Relaxed structures: Fm-3m Pt(111) on Pnma SnSe(100)

6 cells of Pt(111) on 2 of SnSe(100), with [1-21] along [001]; the film is strained by −1.5% and −4.4% in the plane and +4.0% along its normal. The learned potential PET-MAD placed the film on the substrate, for up to three pairs of terminations. DFT then relaxed up to 6 Å on each side of the interface, with the rest of the substrate held and the rest of the film rigid, and the same atoms of each slab alone.

The strained slab of Fm-3m Pt(111) alone (Pt36), relaxed in r2SCAN+rVV10:
36
Lattice="0 4.6081 0 -8.2244 0 0 0 0 25.6" pbc="T T F"
Pt -7.218 1.592 6.895
Pt -4.477 1.592 6.895
Pt -1.735 1.592 6.895
Pt -5.847 3.896 6.895
Pt -3.106 3.896 6.895
Pt -0.364 3.896 6.895
Pt -6.807 0.301 9.286
Pt -4.065 0.301 9.286
Pt -1.324 0.301 9.286
Pt -8.177 2.605 9.286
Pt -5.436 2.605 9.286
Pt -2.695 2.605 9.286
Pt -7.606 1.411 11.644
Pt -4.864 1.411 11.644
Pt -2.123 1.411 11.644
Pt -6.235 3.715 11.644
Pt -3.493 3.715 11.644
Pt -0.752 3.715 11.644
Pt -7.142 0.161 14.016
Pt -4.401 0.161 14.016
Pt -1.659 0.161 14.016
Pt -5.771 2.465 14.016
Pt -3.03 2.465 14.016
Pt -0.289 2.465 14.016
Pt -5.772 0.94 16.364
Pt -3.031 0.94 16.364
Pt -0.289 0.94 16.364
Pt -7.143 3.244 16.364
Pt -4.402 3.244 16.364
Pt -1.66 3.244 16.364
Pt -7.146 1.714 18.756
Pt -4.404 1.714 18.756
Pt -1.663 1.714 18.756
Pt -5.775 4.018 18.756
Pt -3.034 4.018 18.756
Pt -0.292 4.018 18.756
